Relaxed surfaces of NbV (Pm-3m)

Miller indices refer to the conventional cell with roughly a = 3.1 Å. A slab's termination, or an adsorbate's site, needn't be the most stable one. Unless it was free, the lattice is the bulk crystal's, which may come from another functional.

A (110) slab with Nb12 beyond the crystal's formula (26 Nb and 14 V atoms), relaxed in r2SCAN:
40
Lattice="4.4946 0 0 0 12.7125 0 0 0 23.7691" pbc="T T F"
Nb 0 0.031 7.438
Nb 0 3.138 7.445
Nb 2.247 4.737 7.376
Nb 0 6.338 7.413
Nb 2.247 7.941 7.371
Nb 0 9.543 7.406
Nb 2.247 11.143 7.369
V 2.247 1.583 7.539
V 0 1.591 9.648
V 0 4.762 9.635
V 0 7.941 9.618
V 0 11.123 9.623
Nb 2.247 0.006 9.668
Nb 2.247 3.168 9.673
Nb 2.247 6.348 9.663
Nb 2.247 9.538 9.659
Nb 0 0 11.884
V 2.247 1.589 11.9
Nb 0 3.174 11.897
V 2.247 4.767 11.892
Nb 0 6.357 11.884
V 2.247 7.946 11.877
Nb 0 9.539 11.872
V 2.247 11.124 11.869
V 0 1.589 14.146
Nb 2.247 3.174 14.11
Nb 2.247 6.364 14.105
V 0 7.95 14.134
Nb 2.247 9.545 14.096
V 0 11.122 14.121
Nb 2.247 12.707 14.1
V 0 4.772 14.151
V 2.247 11.129 16.229
Nb 0 9.575 16.324
Nb 0 12.682 16.331
Nb 2.247 1.569 16.4
Nb 0 3.17 16.362
Nb 2.247 4.772 16.398
Nb 0 6.374 16.356
Nb 2.247 7.975 16.393

A (110) slab with Nb4 beyond the crystal's formula (12 Nb and 8 V atoms), relaxed in r2SCAN:
20
Lattice="4.4946 0 0 0 6.3563 0 0 0 23.7691" pbc="T T F"
Nb 2.247 4.767 7.382
Nb 0 0.022 7.45
V 2.247 1.589 7.543
Nb 0 3.157 7.45
V 0 1.589 9.639
V 0 4.767 9.632
Nb 2.247 0.002 9.659
Nb 2.247 3.176 9.659
Nb 0 0 11.884
V 2.247 1.589 11.894
Nb 0 3.178 11.884
V 2.247 4.767 11.875
V 0 1.589 14.137
Nb 2.247 3.18 14.11
V 0 4.767 14.13
Nb 2.247 6.354 14.11
V 2.247 4.767 16.225
Nb 0 3.2 16.319
Nb 0 6.335 16.319
Nb 2.247 1.589 16.388

A (110) slab with Nb4 beyond the crystal's formula (22 Nb and 18 V atoms), relaxed in r2SCAN:
40
Lattice="4.4946 0 0 0 12.7125 0 0 0 23.7691" pbc="T T F"
Nb 2.247 11.125 7.38
Nb 0 0.017 7.462
V 2.247 1.644 7.525
Nb 0 3.16 7.466
V 2.247 4.769 7.535
Nb 0 6.373 7.463
V 2.247 7.898 7.526
Nb 0 9.527 7.456
Nb 2.247 0.007 9.65
V 0 1.588 9.645
V 0 4.769 9.637
V 0 7.95 9.626
Nb 2.247 9.533 9.649
V 0 11.124 9.633
Nb 2.247 3.184 9.669
Nb 2.247 6.355 9.667
Nb 0 0 11.884
V 2.247 1.587 11.891
Nb 0 3.188 11.892
V 2.247 4.765 11.886
Nb 0 6.357 11.885
V 2.247 7.948 11.882
Nb 0 9.526 11.876
V 2.247 11.126 11.877
V 0 1.588 14.134
Nb 2.247 3.18 14.12
V 0 4.763 14.142
Nb 2.247 6.358 14.102
V 0 7.944 14.132
Nb 2.247 9.529 14.099
V 0 11.125 14.123
Nb 2.247 12.706 14.118
V 2.247 4.814 16.244
V 2.247 7.943 16.233
V 2.247 11.068 16.243
Nb 0 3.185 16.312
Nb 0 6.34 16.304
Nb 0 9.552 16.301
Nb 0 12.695 16.306
Nb 2.247 1.587 16.387

A (110) slab (10 Nb and 10 V atoms), relaxed in r2SCAN:
20
Lattice="4.4946 0 0 0 6.3563 0 0 0 23.7691" pbc="T T F"
Nb 0 0 7.485
V 2.247 1.589 7.523
Nb 0 3.178 7.485
V 2.247 4.767 7.523
V 0 1.589 9.64
V 0 4.767 9.64
Nb 2.247 0 9.658
Nb 2.247 3.178 9.658
Nb 0 0 11.885
V 2.247 1.589 11.885
Nb 0 3.178 11.885
V 2.247 4.767 11.885
Nb 2.247 0 14.111
V 0 1.589 14.129
Nb 2.247 3.178 14.111
V 0 4.767 14.129
V 2.247 1.589 16.246
V 2.247 4.767 16.246
Nb 0 0 16.284
Nb 0 3.178 16.284

A (110) slab with Nb8 beyond the crystal's formula (14 Nb and 6 V atoms), relaxed in r2SCAN:
20
Lattice="4.4946 0 0 0 6.3563 0 0 0 23.7691" pbc="T T F"
Nb 0 0 7.416
Nb 2.247 1.589 7.37
Nb 0 3.178 7.416
Nb 2.247 4.767 7.37
V 0 1.589 9.63
V 0 4.767 9.63
Nb 2.247 0 9.67
Nb 2.247 3.178 9.67
Nb 0 0 11.885
V 2.247 1.589 11.885
Nb 0 3.178 11.885
V 2.247 4.767 11.885
Nb 2.247 0 14.099
V 0 1.589 14.139
Nb 2.247 3.178 14.099
V 0 4.767 14.139
Nb 0 0 16.353
Nb 2.247 1.589 16.4
Nb 0 3.178 16.353
Nb 2.247 4.767 16.4

A (110) slab with V4 beyond the crystal's formula (18 Nb and 22 V atoms, net moment 5.7 μB), relaxed in r2SCAN:
40
Lattice="7.7848 0 0 2.5949 7.3396 0 0 0 23.7691" pbc="T T F"
V 5.168 0.939 7.53
Nb 2.644 1.87 7.525
V 7.784 2.785 7.517
Nb 5.218 3.69 7.492
V 2.608 4.56 7.53
Nb 7.85 5.551 7.506
V 5.22 6.41 7.517
V 10.347 7.317 7.619
V 1.284 0.908 9.606
Nb 6.472 1.848 9.647
V 6.49 4.589 9.64
Nb 3.899 5.485 9.647
V 3.888 2.749 9.652
Nb 9.071 3.677 9.66
V 9.072 6.415 9.653
Nb 6.49 7.327 9.66
V 5.177 0.909 11.885
Nb 2.571 1.818 11.885
V 7.754 2.735 11.885
Nb 5.16 3.648 11.885
V 2.583 4.578 11.885
Nb 7.76 5.487 11.885
V 5.163 6.399 11.885
Nb 10.363 7.328 11.885
Nb 6.472 1.848 14.122
V 3.888 2.749 14.117
Nb 9.071 3.677 14.109
V 6.49 4.589 14.129
Nb 3.899 5.485 14.122
V 9.072 6.415 14.116
Nb 6.49 7.327 14.109
V 1.284 0.908 14.164
V 10.347 7.317 16.15
V 5.168 0.939 16.239
Nb 2.644 1.87 16.244
V 2.608 4.56 16.239
V 7.784 2.785 16.252
Nb 5.218 3.69 16.277
Nb 7.85 5.551 16.263
V 5.22 6.41 16.252
